Relaxed structures from a DFT study of these cases:
- rutile TiO2 with 1 Be for Ti and 1 O vacancy in 16 formula units; lowest arrangement found, stress-free
- anatase TiO2 with 1 Be for Ti and 1 O vacancy in 16 formula units; lowest arrangement found, stress-free
- α-PbO2-type TiO2 with 1 Be for Ti and 1 O vacancy in 16 formula units; lowest arrangement found, stress-free
- brookite TiO2 with 1 Be for Ti and 1 O vacancy in 16 formula units; lowest arrangement found, stress-free

They can include metastable forms, forms that only their symmetry keeps from distorting, and reference structures, such as a clean host or a free molecule. Many lattices were held, and may come from another functional. Learned potentials proposed many of the starting structures, and made any amorphous part.

A crystal, started in the rutile structure (1 Be, 31 O and 15 Ti atoms), relaxed in PBEsol with the lattice free:
47
Lattice="4.6315 4.6933 5.8704 4.6116 4.6739 -5.8399 -4.5668 4.609 -5.8553" pbc="T T T"
O 0.966 8.405 -10.195
O -1.412 7.746 -8.763
Ti -0.192 9.015 -8.796
O 0.985 8.429 -7.367
Ti 2.37 6.87 -7.312
O 1.427 6.068 -5.851
O 3.27 7.858 -5.851
Ti 0.187 9.317 -5.939
Ti -4.46 4.706 -5.806
Ti -0.013 4.656 -5.795
Ti 4.596 9.271 -5.837
O 3.312 12.55 -5.805
O 0.966 3.718 -4.399
O -0.85 5.417 -4.399
Ti 2.327 6.98 -4.359
O 1.002 8.431 -4.421
O 5.643 8.591 -4.391
O 3.684 10.191 -4.39
O 3.744 5.556 -4.335
Ti 2.221 11.485 -4.32
O -1.336 3.133 -2.959
Ti -0.004 4.67 -2.96
O 3.252 7.891 -2.952
O 1.426 6.074 -2.938
Ti 0.127 9.219 -2.876
Ti 4.601 9.279 -2.887
O 6.019 10.795 -2.887
O -0.936 5.543 -1.507
O 3.78 5.585 -1.539
O 0.96 8.364 -1.462
O 5.564 8.365 -1.525
O 0.937 3.75 -1.442
Ti 2.346 6.928 -1.403
Ti 7.139 7.239 -1.369
O 3.75 10.221 -1.442
Ti 2.311 2.369 -1.205
O 1.345 1.375 -0.077
O 3.254 3.346 0.021
O 1.403 6.11 -0.034
O 6.01 6.16 -0.042
O 3.274 7.838 0.009
O 3.534 5.368 1.449
Be 2.632 3.849 1.454
Ti 2.349 6.981 1.507
O 3.211 3.293 2.878
O 5.932 6.092 2.94
O 3.711 5.534 4.404

A crystal, started in the rutile structure (1 Be, 31 O and 15 Ti atoms), relaxed in r2SCAN+rVV10 with the lattice free:
47
Lattice="4.6177 4.6791 5.8896 4.5994 4.6611 -5.8612 -4.5573 4.6005 -5.8755" pbc="T T T"
O 0.968 8.387 -10.232
O -1.401 7.735 -8.788
Ti -0.182 9.002 -8.827
Ti 2.357 6.86 -7.356
O 0.989 8.414 -7.39
Ti 0.177 9.293 -5.954
O 1.419 6.054 -5.872
O 3.262 7.836 -5.868
Ti 4.591 9.254 -5.863
Ti -4.452 4.697 -5.829
Ti -0.02 4.651 -5.819
O 3.301 12.516 -5.828
O 0.965 3.716 -4.41
O -0.859 5.408 -4.414
Ti 2.322 6.965 -4.396
O 1 8.41 -4.432
O 5.623 8.551 -4.404
O 3.677 10.167 -4.402
O 3.734 5.543 -4.349
O -1.328 3.12 -2.967
Ti -0.016 4.66 -2.977
O 3.239 7.871 -2.956
O 1.419 6.06 -2.944
Ti 0.123 9.208 -2.889
Ti 4.59 9.26 -2.907
O 5.996 10.763 -2.898
O -0.948 5.525 -1.512
O 3.772 5.572 -1.541
O 0.956 8.347 -1.466
O 5.546 8.341 -1.526
O 0.934 3.745 -1.444
Ti 2.333 6.912 -1.436
Ti 7.113 7.219 -1.379
O 3.731 10.191 -1.444
Ti 2.3 2.358 -1.213
O 1.34 1.38 -0.066
O 3.246 3.331 0.026
O 1.395 6.093 -0.033
O 5.989 6.141 -0.029
O 3.265 7.813 0.011
Be 2.613 3.792 1.461
O 3.531 5.355 1.458
Ti 6.774 6.87 1.537
Ti 2.345 6.962 1.488
O 3.203 3.274 2.885
O 5.92 6.08 2.952
O 3.696 5.515 4.419

A crystal, started in the rutile structure (1 Be, 31 O and 15 Ti atoms), relaxed in LDA with the lattice free:
47
Lattice="4.5797 4.6459 5.8284 4.5603 4.6281 -5.7994 -4.5211 4.5692 -5.8145" pbc="T T T"
O 0.961 8.327 -10.124
O -1.393 7.675 -8.703
Ti -0.181 8.937 -8.732
Ti 2.34 6.82 -7.278
O 0.983 8.35 -7.314
Ti 0.172 9.226 -5.889
Ti -0.02 4.618 -5.763
Ti -4.424 4.66 -5.768
O 1.4 6.012 -5.809
O 3.236 7.778 -5.81
Ti 4.556 9.192 -5.805
O 3.273 12.429 -5.747
O 0.953 3.689 -4.365
O -0.862 5.373 -4.37
Ti 2.302 6.911 -4.351
O 1 8.36 -4.387
O 5.583 8.499 -4.359
O 3.634 10.088 -4.357
O 3.696 5.504 -4.299
O -1.318 3.101 -2.935
Ti -0.017 4.628 -2.947
O 1.399 6.018 -2.914
O 3.213 7.811 -2.922
Ti 0.118 9.137 -2.856
Ti 4.557 9.198 -2.879
O 5.94 10.686 -2.871
O -0.94 5.49 -1.488
O 3.737 5.532 -1.527
O 5.503 8.288 -1.505
O 0.929 3.72 -1.436
Ti 2.321 6.867 -1.426
Ti 7.055 7.165 -1.354
O 0.946 8.284 -1.443
O 3.696 10.124 -1.435
Ti 2.28 2.337 -1.208
O 1.324 1.371 -0.066
O 3.228 3.311 0.02
O 1.38 6.049 -0.029
O 5.939 6.106 -0.043
O 3.241 7.759 0.01
Be 2.606 3.788 1.443
O 3.494 5.311 1.444
Ti 6.714 6.815 1.524
Ti 2.316 6.911 1.469
O 3.179 3.248 2.856
O 5.864 6.039 2.938
O 3.66 5.47 4.374

A crystal, started in the columbite structure (1 Be, 31 O and 15 Ti atoms), loosely relaxed in PBEsol with the lattice free:
47
Lattice="4.5377 5.4937 0.0262 4.5427 -5.4978 -0.0098 -0.0178 -0.0322 -9.7838" pbc="T T T"
O 3.419 -0.659 -9.49
O 3.302 -3.365 -9.413
O 7.978 -0.654 -9.368
O 3.171 2.151 -9.42
Ti 4.528 0.897 -8.662
Ti 4.526 -4.498 -8.572
Ti 2.215 -1.772 -8.58
Ti 6.937 -1.826 -8.35
O 5.759 -3.354 -7.784
O 5.527 -0.673 -7.815
O 5.72 2.088 -7.759
O 1.006 -0.625 -7.745
O 3.266 -2.098 -6.98
O 3.462 0.637 -6.971
O 8.007 0.659 -6.938
O 3.336 3.395 -6.867
Ti 4.501 -0.968 -6.157
Ti 6.765 1.808 -6.169
Ti 2.319 1.753 -6.036
Ti 4.599 4.629 -6.008
O 5.538 0.656 -5.354
O 5.751 -2.105 -5.333
O 1.007 0.652 -5.268
O 5.747 3.398 -5.292
O 3.262 -3.409 -4.512
O 3.464 -0.68 -4.549
O 8.03 -0.655 -4.477
O 3.28 2.038 -4.488
Ti 4.453 -4.524 -3.653
Ti 2.256 -1.787 -3.658
Ti 6.712 -1.789 -3.667
Ti 4.64 0.872 -3.687
O 5.59 -0.607 -2.996
O 5.722 -3.382 -2.821
O 0.978 -0.652 -2.833
O 5.724 2.103 -2.844
O 3.219 -2.061 -2.058
O 3.446 0.554 -2.072
O 7.999 0.655 -2.032
O 3.166 3.404 -1.953
Be 3.586 -0.794 -1.255
Ti 2.328 1.72 -1.317
Ti 6.792 1.843 -1.203
Ti 4.462 4.562 -1.2
O 0.994 0.75 -0.416
O 5.588 0.774 -0.365
O 5.719 3.467 -0.379

A crystal, started in the columbite structure (1 Be, 31 O and 15 Ti atoms), loosely relaxed in PBEsol with the lattice free:
47
Lattice="4.4797 5.4764 -0.0412 4.6012 -5.5771 -0.0039 0.0487 0.0335 -9.7406" pbc="T T T"
O 8.053 -0.721 -9.42
O 3.288 2.078 -9.373
O 3.369 -3.45 -9.328
O 3.516 -0.687 -9.328
Ti 4.508 0.974 -8.572
Ti 4.561 -4.616 -8.509
Ti 6.903 -1.879 -8.522
Ti 2.324 -1.764 -8.311
O 5.844 -3.492 -7.739
O 5.626 -0.73 -7.693
O 1.056 -0.624 -7.688
O 5.777 2.073 -7.711
O 3.527 0.59 -6.926
O 8.034 0.59 -6.946
O 3.276 3.418 -6.903
O 3.378 -2.13 -6.847
Ti 2.359 1.788 -6.154
Ti 4.672 -0.943 -6.098
Ti 6.844 1.727 -6.043
Ti 4.523 4.655 -5.94
O 5.59 0.57 -5.259
O 1.023 0.766 -5.293
O 5.745 3.372 -5.278
O 5.689 -2.282 -5.187
O 3.383 -3.407 -4.482
O 7.983 -0.787 -4.532
O 3.532 -0.686 -4.453
O 3.33 2.074 -4.492
Be 4.968 -3.633 -4.356
Ti 2.321 -1.868 -3.658
Ti 6.825 -1.815 -3.612
Ti 4.441 0.885 -3.635
O 5.788 -3.465 -2.93
O 5.594 -0.695 -2.783
O 5.809 1.942 -2.813
O 1.107 -0.835 -2.719
O 3.352 -2.238 -1.981
O 3.44 0.624 -2.043
O 3.235 3.434 -2.034
Ti 2.11 1.804 -1.378
Ti 4.61 4.46 -1.254
Ti 4.557 -1.036 -1.172
Ti 6.61 1.96 -1.112
O 0.85 0.66 -0.532
O 5.76 -2.201 -0.413
O 5.543 0.583 -0.398
O 5.682 3.313 -0.319

A crystal, started in the columbite structure (1 Be, 31 O and 15 Ti atoms), relaxed in PBEsol with the lattice free:
47
Lattice="4.5601 5.4914 0.0725 4.5398 -5.4745 0.0287 -0.1091 -0.0391 -9.8168" pbc="T T T"
O 3.176 -3.454 -9.404
O 3.357 -0.695 -9.363
O 7.826 -0.729 -9.39
O 3.196 1.942 -9.387
Be 6.224 -0.895 -9.221
Ti 4.175 -4.902 -8.714
Ti 2.182 -1.864 -8.517
Ti 4.414 0.991 -8.48
O 5.502 -0.693 -7.771
O 0.952 -0.62 -7.789
O 5.715 2.084 -7.648
O 3.293 -2.119 -6.972
O 3.448 0.613 -6.888
O 8.021 0.653 -6.868
O 3.367 3.289 -6.729
Ti 4.609 -0.964 -6.2
Ti 4.468 4.518 -6.076
Ti 6.763 1.79 -6.016
Ti 2.462 1.857 -5.873
O 5.789 -2.116 -5.264
O 1.028 0.698 -5.297
O 5.563 0.625 -5.24
O 5.787 3.393 -5.23
O 3.269 -3.401 -4.487
O 3.504 -0.67 -4.47
O 8.028 -0.65 -4.391
O 3.335 2.066 -4.337
Ti 2.295 -1.804 -3.759
Ti 4.592 -4.507 -3.68
Ti 6.795 -1.767 -3.556
Ti 4.582 0.86 -3.5
O 1.029 -0.665 -2.866
O 5.757 -3.39 -2.784
O 5.548 -0.662 -2.76
O 5.757 2.061 -2.736
O 3.261 -2.132 -2.038
O 3.501 0.642 -1.957
O 8.043 0.646 -1.964
O 3.29 3.385 -1.998
Ti 4.367 -0.971 -1.165
Ti 6.844 1.771 -1.163
Ti 4.615 4.471 -1.242
Ti 2.2 1.912 -1.036
O 0.982 0.624 -0.38
O 5.73 -2.035 -0.342
O 5.755 3.373 -0.3
O 5.679 0.518 -0.217

A crystal, started in the columbite structure (1 Be, 31 O and 15 Ti atoms), loosely relaxed in r2SCAN+rVV10 with the lattice free:
47
Lattice="4.5524 5.4876 0.0691 4.5396 -5.477 0.0298 -0.1066 -0.0351 -9.8207" pbc="T T T"
O 3.185 -3.447 -9.412
O 3.355 -0.689 -9.371
O 7.826 -0.723 -9.39
O 3.192 1.957 -9.383
Be 6.235 -0.916 -9.208
Ti 4.18 -4.886 -8.712
Ti 2.181 -1.856 -8.524
Ti 4.409 0.994 -8.49
O 5.51 -0.691 -7.772
O 0.961 -0.61 -7.787
O 5.709 2.086 -7.653
O 3.299 -2.127 -6.977
O 3.442 0.608 -6.897
O 8.011 0.644 -6.874
O 3.359 3.287 -6.749
Ti 4.61 -0.969 -6.205
Ti 4.459 4.511 -6.082
Ti 6.758 1.787 -6.022
Ti 2.456 1.853 -5.89
O 5.779 -2.123 -5.264
O 1.028 0.694 -5.299
O 5.56 0.62 -5.242
O 5.777 3.387 -5.233
O 3.272 -3.397 -4.489
O 3.498 -0.664 -4.473
O 8.019 -0.651 -4.398
O 3.331 2.071 -4.352
Ti 2.292 -1.8 -3.756
Ti 4.589 -4.506 -3.68
Ti 6.787 -1.768 -3.559
Ti 4.569 0.864 -3.509
O 1.032 -0.659 -2.863
O 5.749 -3.384 -2.782
O 5.548 -0.656 -2.761
O 5.745 2.064 -2.74
O 3.264 -2.135 -2.04
O 3.493 0.638 -1.959
O 8.032 0.635 -1.969
O 3.288 3.381 -2.001
Ti 4.378 -0.982 -1.163
Ti 6.832 1.763 -1.169
Ti 4.607 4.468 -1.242
Ti 2.207 1.899 -1.039
O 0.987 0.62 -0.38
O 5.728 -2.04 -0.331
O 5.744 3.361 -0.3
O 5.675 0.513 -0.219

A crystal, started in the columbite structure (1 Be, 31 O and 15 Ti atoms), loosely relaxed in LDA with the lattice free:
47
Lattice="4.5169 5.4315 0.0696 4.507 -5.4234 0.0294 -0.1068 -0.0357 -9.7394" pbc="T T T"
O 3.16 -3.412 -9.328
O 3.335 -0.675 -9.282
O 7.765 -0.728 -9.318
O 3.172 1.938 -9.313
Be 6.181 -0.898 -9.139
Ti 4.155 -4.847 -8.642
Ti 2.166 -1.847 -8.456
Ti 4.371 0.975 -8.418
O 5.465 -0.691 -7.708
O 0.952 -0.603 -7.727
O 5.665 2.062 -7.588
O 3.265 -2.103 -6.911
O 3.422 0.597 -6.83
O 7.953 0.64 -6.816
O 3.327 3.255 -6.69
Ti 4.572 -0.953 -6.146
Ti 6.708 1.776 -5.976
Ti 4.43 4.477 -6.032
Ti 2.435 1.838 -5.839
O 1.015 0.683 -5.265
O 5.74 -2.103 -5.215
O 5.515 0.612 -5.196
O 5.732 3.354 -5.191
O 3.245 -3.368 -4.45
O 3.479 -0.662 -4.431
O 7.964 -0.646 -4.358
O 3.303 2.048 -4.306
Ti 4.547 -4.473 -3.651
Ti 2.269 -1.793 -3.719
Ti 6.732 -1.761 -3.531
Ti 4.534 0.843 -3.486
O 5.712 -3.359 -2.76
O 1.021 -0.655 -2.845
O 5.504 -0.655 -2.731
O 5.708 2.043 -2.72
O 3.238 -2.113 -2.022
O 3.259 3.345 -1.984
O 3.467 0.636 -1.939
O 7.977 0.626 -1.949
Ti 4.347 -0.967 -1.151
Ti 6.778 1.753 -1.157
Ti 4.566 4.426 -1.231
Ti 2.19 1.88 -1.041
O 0.975 0.608 -0.383
O 5.686 -2.022 -0.336
O 5.709 3.327 -0.298
O 5.634 0.505 -0.216

A crystal, started in the brookite structure (1 Be, 31 O and 15 Ti atoms), loosely relaxed in PBEsol with the lattice free:
47
Lattice="-0.0044 5.4183 5.0936 0.0038 5.4462 -5.1233 -9.1953 0.0005 0.0073" pbc="T T T"
Ti -1.12 4.861 -4.51
O -9.095 6.249 -4.153
O -4.523 6.218 -3.495
Ti -5.763 4.853 -3.291
O -2.12 4.794 -2.747
O -2.508 7.532 -2.684
O -6.739 3.324 -2.359
O -7.24 6.103 -2.306
Be -2.146 8.812 -1.859
Ti -1.182 3.28 -1.828
Ti -3.322 5.916 -1.819
O -9.092 1.897 -1.616
O -4.697 4.617 -1.596
O -0.103 4.616 -0.953
O -4.474 1.88 -0.949
O -4.52 7.299 -0.923
Ti -5.671 3.233 -0.753
Ti -5.79 8.606 -0.689
Ti -7.865 5.788 -0.572
O -2.213 8.749 -0.288
O -2.469 0.586 -0.167
O -2.088 3.269 -0.159
O -2.481 5.995 -0.167
O -7.013 2.085 0.149
O -7.151 7.505 0.128
O -6.691 4.723 0.233
O -6.718 10.239 0.185
Ti -3.337 7.588 0.654
Ti -3.41 2.115 0.77
Ti -1.071 4.702 0.826
O -4.658 3.48 0.947
O -9.09 6.189 0.918
O -4.725 8.915 0.968
O -9.19 3.454 1.614
O -4.496 6.196 1.62
O -0.113 8.913 1.572
Ti -7.898 2.175 1.698
Ti -8.048 7.597 1.864
Ti -5.709 4.867 1.959
O -2.458 7.495 2.348
O -2.166 4.716 2.424
O -7.059 5.996 2.716
O -6.69 3.259 2.764
Ti -3.37 5.969 3.239
O -4.666 4.578 3.529
O -0.054 4.584 4.196
Ti -8.04 5.877 4.365

A crystal, started in the brookite structure (1 Be, 31 O and 15 Ti atoms), loosely relaxed in PBEsol with the lattice free:
47
Lattice="0.0134 5.4348 5.0836 -0.0363 5.4766 -5.1279 -9.1606 0.0193 -0.0443" pbc="T T T"
Ti -1.192 5.004 -4.344
O -4.49 6.306 -3.543
Ti -5.768 4.93 -3.375
O -2.461 7.541 -2.861
O -2.071 4.924 -2.743
O -7.048 6.099 -2.467
O -6.648 3.372 -2.426
Ti -1.266 8.592 -2.072
Ti -1.16 3.28 -1.858
Ti -3.466 6.025 -1.879
O -9.058 7.364 -1.762
O -9.053 2.011 -1.679
O -4.642 4.682 -1.627
O -4.462 1.959 -1
O -0.049 4.664 -0.953
O -4.414 7.426 -1.006
Be -7.981 1.178 -0.78
Ti -7.934 6.047 -0.784
Ti -5.734 3.337 -0.725
Ti -5.747 8.818 -0.737
O -1.792 8.986 -0.347
O -2.447 0.62 -0.23
O -2.099 3.375 -0.215
O -2.404 6.122 -0.228
O -7.04 2.204 0.075
O -7.002 7.58 0.099
O -6.624 10.221 0.144
O -6.675 4.911 0.163
O -8.924 0.696 0.529
Ti -3.469 2.24 0.606
Ti -1.125 4.973 0.642
Ti -3.442 7.554 0.704
O -4.667 3.563 0.904
O -9.037 6.322 0.864
O -4.56 9.029 0.867
O -0.028 3.537 1.597
O -4.492 6.315 1.558
O -0.034 9.036 1.563
Ti -7.892 2.18 1.771
Ti -7.955 7.718 1.778
Ti -5.923 5.041 1.918
O -2.414 7.578 2.304
O -2.009 4.852 2.362
O -6.665 3.338 2.669
O -7.095 6.102 2.812
Ti -3.317 5.97 3.224
O -4.646 4.676 3.413

A crystal, started in the brookite structure (1 Be, 31 O and 15 Ti atoms), loosely relaxed in PBEsol with the lattice free:
47
Lattice="-0.0184 5.4156 5.1359 0.0154 5.4595 -5.1826 -9.1637 0.0025 0.0303" pbc="T T T"
Ti -1.001 4.954 -4.33
O -9.012 6.33 -4.094
O -4.467 6.338 -3.433
Ti -5.748 4.974 -3.203
O -2.11 4.877 -2.716
O -2.43 7.633 -2.709
O -6.652 3.374 -2.342
O -7.031 6.076 -2.344
Ti -1.057 8.766 -1.916
Ti -1.167 3.342 -1.794
Ti -3.382 6.018 -1.835
O -4.624 4.678 -1.58
O -9.011 7.441 -1.59
O -9.108 1.959 -1.523
O -4.439 1.951 -0.851
O -0.137 4.678 -0.925
O -4.449 7.397 -0.834
Ti -5.776 3.358 -0.635
Ti -7.909 5.951 -0.61
Ti -5.796 8.7 -0.537
O -2.058 8.877 -0.203
O -2.104 3.362 -0.123
O -2.51 6.097 -0.08
O -2.423 0.628 -0.039
O -6.716 4.832 0.084
O -6.638 10.321 0.235
O -7.015 2.164 0.279
O -7.03 7.586 0.265
Ti -3.226 7.827 0.624
Ti -3.387 2.252 0.806
Ti -1.201 4.968 0.767
O -4.638 3.602 1.011
O -9.055 6.284 0.993
O -4.644 9.013 1
O -0.038 3.587 1.669
O -0.108 8.976 1.691
Ti -7.919 2.23 1.966
Ti -7.947 7.543 2.015
Be -5.394 4.11 2.253
O -2.056 4.916 2.438
O -2.644 7.491 2.383
O -6.568 3.272 2.866
O -7.082 6.146 2.891
O -4.616 4.725 3.442
Ti -3.316 5.998 3.522
O -0.053 4.662 4.293
Ti -7.925 6.026 4.48

A crystal, started in the brookite structure (1 Be, 31 O and 15 Ti atoms), loosely relaxed in PBEsol with the lattice free:
47
Lattice="0.0543 5.4742 5.1034 -0.0593 5.4554 -5.0834 -9.1928 0.0042 -0.1016" pbc="T T T"
Ti -1.261 4.934 -4.496
O -9.167 6.256 -4.275
O -4.557 6.277 -3.611
Ti -5.905 5.037 -3.277
O -2.089 4.813 -2.755
O -2.533 7.573 -2.828
O -6.766 3.365 -2.425
O -7.12 6.043 -2.33
Ti -1.342 3.055 -2.126
Ti -3.421 5.946 -1.922
Ti -1.242 8.729 -1.905
O -9.125 1.894 -1.812
O -4.711 4.625 -1.765
O -9.207 7.47 -1.75
O -4.472 1.92 -1.053
O -4.582 7.36 -1.055
Ti -5.904 8.675 -0.764
Ti -5.77 3.231 -0.709
Be -7.557 5.983 -0.685
O -2.003 3.351 -0.368
O -2.465 0.612 -0.277
O -2.57 6.042 -0.284
O -9.037 5.557 -0.195
O -2.211 8.833 -0.231
O -7.055 2.08 0.062
O -6.608 4.845 0.068
O -7.144 7.454 0.087
O -6.786 10.279 0.121
Ti -3.538 7.671 0.528
Ti -3.401 2.134 0.613
Ti -1.249 4.82 0.575
O -4.648 3.514 0.852
O -4.785 8.958 0.851
O -0.111 3.509 1.525
O -0.087 8.948 1.527
O -4.529 6.251 1.555
Ti -5.819 4.906 1.726
Ti -8.087 2.162 1.847
Ti -7.853 7.776 1.808
O -2.483 7.498 2.193
O -2.083 4.914 2.302
O -6.734 3.34 2.636
O -7.12 6.067 2.56
Ti -3.464 5.906 3.157
O -4.695 4.609 3.428
O -0.065 4.671 4.113
Ti -7.958 6.004 4.305

A crystal, started in the brookite structure (1 Be, 31 O and 15 Ti atoms), loosely relaxed in PBEsol with the lattice free:
47
Lattice="-0.0352 5.4539 5.106 0.0077 5.4277 -5.0784 -9.1747 0.0231 0.0383" pbc="T T T"
Ti -1.061 4.919 -4.369
O -9.055 6.281 -4.087
O -4.473 6.251 -3.44
Ti -5.77 4.899 -3.21
O -2.118 4.79 -2.718
O -2.415 7.525 -2.696
O -6.683 3.368 -2.325
O -7.015 6.074 -2.284
Ti -3.388 5.947 -1.857
Ti -1.081 8.666 -1.902
Ti -1.083 3.359 -1.775
O -9.082 1.941 -1.589
O -4.669 4.65 -1.556
O -9.043 7.381 -1.548
O -4.499 1.908 -0.929
O -0.038 4.624 -0.94
O -4.497 7.411 -0.921
Ti -5.743 8.798 -0.723
Ti -5.682 3.298 -0.542
Ti -7.813 5.949 -0.539
O -2.464 0.558 -0.167
O -2.091 3.335 -0.196
O -2.092 8.841 -0.221
O -2.536 6.069 -0.127
O -7.051 2.161 0.22
O -7.03 7.629 0.214
O -6.691 10.335 0.215
O -6.643 4.91 0.421
Ti -3.293 7.802 0.567
Ti -3.395 2.214 0.727
Ti -1.201 4.964 0.734
O -4.594 3.51 0.947
O -4.672 9.049 0.911
O -9.069 6.288 0.957
O -0.085 3.541 1.584
O -0.121 8.969 1.604
Ti -7.954 2.207 1.909
Ti -7.946 7.68 1.902
Be -6.264 4.836 2.098
O -2.756 7.416 2.288
O -2.116 4.856 2.356
O -6.771 3.413 2.746
O -7.089 6.103 2.753
O -4.845 4.838 3.196
Ti -3.405 5.955 3.363
O -0.079 4.668 4.161
Ti -7.982 6.052 4.384

A crystal, started in the brookite structure (1 Be, 31 O and 15 Ti atoms), loosely relaxed in PBEsol with the lattice free:
47
Lattice="0.0131 5.498 5.0872 -0.0388 5.5041 -5.0936 -9.1552 0.0217 -0.0464" pbc="T T T"
Ti -1.264 5.122 -4.644
O -4.52 6.347 -3.552
Ti -5.77 4.985 -3.318
O -2.083 4.991 -2.861
O -2.523 7.671 -2.751
O -6.644 3.346 -2.408
O -7.087 6.113 -2.446
Ti -1.435 3.566 -1.948
Ti -1.117 8.735 -1.864
Ti -3.5 6.176 -1.834
O -9.12 7.366 -1.667
O -4.67 4.751 -1.649
O -4.523 7.473 -0.967
O -4.497 1.976 -0.929
O -0.127 4.663 -0.943
Ti -8.026 6.009 -0.769
Ti -5.758 3.33 -0.738
Ti -5.849 8.851 -0.748
O -2.42 0.723 -0.275
O -2.152 3.398 -0.198
O -2.49 6.137 -0.206
O -2.124 8.911 -0.167
O -6.986 2.364 0.207
O -6.688 4.979 0.171
O -7.047 7.615 0.153
O -6.751 10.324 0.159
O -8.907 0.777 0.627
Ti -3.447 2.315 0.711
Ti -1.214 4.976 0.736
Ti -3.409 7.781 0.666
O -9.049 6.26 0.921
O -4.672 9.102 0.905
O -4.672 3.65 0.963
O -0.136 3.492 1.579
O -4.586 6.366 1.612
Ti -8.002 2.094 1.657
Ti -7.769 7.537 1.839
Ti -5.867 4.958 1.866
O -0.052 8.61 2.061
O -2.538 7.69 2.347
O -2.143 4.928 2.363
O -6.713 3.383 2.72
O -7.237 6.084 2.903
Ti -3.484 6.073 3.147
O -4.703 4.725 3.488
O -0.039 4.545 4.13
Be -7.913 5.503 4.404

A crystal, started in the brookite structure (1 Be, 31 O and 15 Ti atoms), relaxed in PBEsol with the lattice free:
47
Lattice="0.0005 5.4527 5.0813 -0.0054 5.4864 -5.1172 -9.171 0.0041 -0.0053" pbc="T T T"
Ti -1.227 4.965 -4.329
O -9.093 6.302 -4.15
O -4.585 6.329 -3.654
Ti -5.654 5.052 -3.095
O -2.464 7.805 -2.858
O -2.133 4.824 -2.704
O -6.68 3.358 -2.402
O -7.002 6.131 -2.364
Ti -1.101 3.331 -1.874
Ti -1.221 8.728 -1.882
O -9.084 7.415 -1.661
O -9.075 1.944 -1.623
O -4.609 4.626 -1.611
Be -3.065 4.916 -1.299
O -4.503 1.919 -1.026
O -0.052 4.655 -0.951
Ti -5.74 3.225 -0.72
Ti -7.993 6.039 -0.73
Ti -5.972 9.034 -0.628
O -2.298 3.595 -0.386
O -2.454 0.659 -0.176
O -2.568 6.077 -0.242
O -2.106 8.822 -0.198
O -6.706 4.9 0.141
O -7.043 7.603 0.136
O -7.083 2.155 0.166
O -6.741 10.392 0.212
Ti -1.184 4.975 0.707
Ti -3.233 7.559 0.731
O -4.668 8.787 0.654
Ti -3.453 2.118 0.776
O -4.726 3.532 0.912
O -9.105 6.327 0.89
O -0.109 3.563 1.547
O -4.482 6.253 1.561
O -0.062 9.024 1.568
Ti -7.991 2.258 1.825
Ti -5.779 4.943 1.779
Ti -7.919 7.69 1.821
O -2.417 7.564 2.324
O -2.082 4.925 2.365
O -6.717 3.357 2.724
O -7.07 6.075 2.703
Ti -3.426 5.967 3.255
O -4.674 4.624 3.461
O -0.108 4.674 4.147
Ti -8.095 6.037 4.36

A crystal, started in the brookite structure (1 Be, 31 O and 15 Ti atoms), loosely relaxed in r2SCAN+rVV10 with the lattice free:
47
Lattice="0.0064 5.4438 5.0823 -0.0055 5.4821 -5.1233 -9.1659 -0.0007 -0.0108" pbc="T T T"
Ti -1.229 4.965 -4.335
O -9.094 6.299 -4.167
O -4.584 6.329 -3.667
Ti -5.627 5.035 -3.12
O -2.464 7.775 -2.847
O -2.136 4.818 -2.705
O -6.678 3.351 -2.405
O -6.996 6.113 -2.381
Ti -1.108 3.326 -1.873
Ti -1.219 8.714 -1.888
O -9.075 7.397 -1.67
O -9.075 1.93 -1.636
O -4.602 4.625 -1.616
Be -3.074 4.944 -1.316
O -4.502 1.912 -1.026
O -0.049 4.643 -0.952
Ti -5.743 3.219 -0.729
Ti -7.979 6.019 -0.75
Ti -5.96 9.01 -0.64
O -2.288 3.582 -0.376
O -2.566 6.077 -0.251
O -2.448 0.663 -0.179
O -2.11 8.818 -0.203
O -6.705 4.877 0.137
O -7.019 7.577 0.127
O -7.073 2.138 0.16
O -6.737 10.363 0.195
Ti -1.177 4.97 0.707
Ti -3.236 7.56 0.727
O -4.663 8.81 0.677
Ti -3.439 2.128 0.779
O -4.714 3.533 0.905
O -9.097 6.319 0.878
O -0.105 3.558 1.552
O -4.483 6.252 1.558
O -0.054 9.018 1.568
Ti -7.98 2.242 1.821
Ti -5.77 4.934 1.773
Ti -7.912 7.677 1.81
O -2.412 7.549 2.317
O -2.082 4.909 2.362
O -6.713 3.352 2.721
O -7.059 6.066 2.697
Ti -3.42 5.959 3.256
O -4.66 4.604 3.455
O -0.1 4.658 4.152
Ti -8.085 6.02 4.351

A crystal, started in the brookite structure (1 Be, 31 O and 15 Ti atoms), loosely relaxed in LDA with the lattice free:
47
Lattice="0.0121 5.3949 5.0393 -0.0068 5.4303 -5.0772 -9.0926 -0.0045 -0.0171" pbc="T T T"
Ti -1.225 4.914 -4.298
O -9.02 6.233 -4.127
O -4.54 6.259 -3.646
Ti -5.568 4.957 -3.11
O -2.438 7.708 -2.832
O -2.121 4.781 -2.676
O -6.626 3.31 -2.388
O -6.942 6.041 -2.378
Ti -1.094 3.303 -1.857
Ti -1.209 8.64 -1.871
O -8.996 7.329 -1.65
O -8.999 1.914 -1.625
O -4.562 4.574 -1.602
Be -3.038 4.877 -1.287
O -4.461 1.897 -1.023
O -0.047 4.602 -0.941
Ti -7.904 5.969 -0.759
Ti -5.703 3.197 -0.726
Ti -5.911 8.931 -0.639
O -2.282 3.555 -0.377
O -2.424 0.656 -0.184
O -2.542 6.021 -0.237
O -2.098 8.738 -0.196
O -7.02 2.118 0.149
O -6.643 4.832 0.127
O -6.951 7.502 0.117
O -6.686 10.274 0.192
Ti -1.162 4.927 0.699
Ti -3.213 7.493 0.732
O -4.634 8.748 0.694
Ti -3.409 2.107 0.757
O -4.678 3.494 0.902
O -9.014 6.258 0.871
O -0.104 3.523 1.535
O -4.443 6.197 1.542
O -0.055 8.93 1.546
Ti -7.916 2.207 1.8
Ti -5.721 4.878 1.758
Ti -7.849 7.592 1.786
O -2.057 4.867 2.346
O -2.384 7.482 2.305
O -6.653 3.311 2.692
O -7.003 5.998 2.668
Ti -3.387 5.909 3.226
O -4.622 4.559 3.426
O -0.105 4.62 4.113
Ti -8.013 5.964 4.312
